Relaxed structures: R-3m Sb2Te3(0001) on Fd-3m C(111)

1 cell of Sb2Te3(0001) on 3 of C(111), with [11-20] along [1-21]; the film is strained by +1.8% and +1.8% in the plane and −2.2% along its normal. The learned potential PET-MAD placed the film on the substrate, for up to three pairs of terminations. DFT then relaxed up to 6 Å on each side of the interface, with the rest of the substrate held and the rest of the film rigid, and the same atoms of each slab alone.

The slab of Fd-3m C(111) alone (42 C and 3 H atoms), relaxed in r2SCAN+rVV10:
45
Lattice="0 4.3586 0 -3.7747 -2.1793 0 0 0 28" pbc="T T F"
H -3.773 0.726 7.023
H -1.257 0.726 7.023
H -2.515 2.905 7.023
C -3.774 0.726 8.123
C -1.258 0.726 8.123
C -2.516 2.905 8.123
C -3.774 -0.727 8.607
C -2.516 1.452 8.607
C -1.258 3.632 8.607
C -2.516 1.452 10.149
C 0 1.452 10.149
C -1.258 3.632 10.149
C -2.516 0 10.662
C -3.774 2.179 10.662
C -1.258 2.179 10.662
C -2.516 0 12.199
C 0 0 12.199
C -1.258 2.179 12.199
C -2.516 -1.453 12.713
C -1.258 0.726 12.713
C 0 2.906 12.713
C -2.516 -1.453 14.254
C -1.258 0.726 14.254
C 0 2.906 14.254
C -1.258 -0.726 14.768
C -2.516 1.453 14.768
C 0 1.453 14.768
C -1.258 -0.726 16.309
C -2.516 1.453 16.309
C 0 1.453 16.309
C -2.516 0 16.823
C 0 0 16.823
C -1.258 2.179 16.823
C -2.518 0.004 18.377
C -0.004 -0.002 18.379
C -1.264 2.18 18.377
C -2.52 -1.45 18.861
C -1.259 0.728 18.858
C -0.003 2.903 18.864
C -2.504 2.893 20.547
C -3.762 0.714 20.551
C -1.245 0.714 20.551
C -3.759 -0.742 20.815
C -2.501 1.442 20.813
C -1.246 3.619 20.813

The strained slab of R-3m Sb2Te3(0001) alone (6 Sb and 9 Te atoms), relaxed in r2SCAN+rVV10:
15
Lattice="0 4.3586 0 -3.7747 -2.1793 0 0 0 40.96" pbc="T T F"
Te -1.197 0.758 6.729
Sb -3.711 0.76 8.389
Te -2.457 2.938 10.337
Sb -1.2 0.76 12.27
Te -3.717 0.757 13.938
Te -2.453 2.937 16.875
Sb -1.197 0.759 18.541
Te -3.714 0.757 20.479
Sb -2.458 -1.42 22.417
Te -1.2 0.757 24.085
Te -3.712 0.757 27.022
Sb -2.455 2.938 28.688
Te -1.199 0.758 30.621
Sb -3.717 0.761 32.567
Te -2.458 2.936 34.231
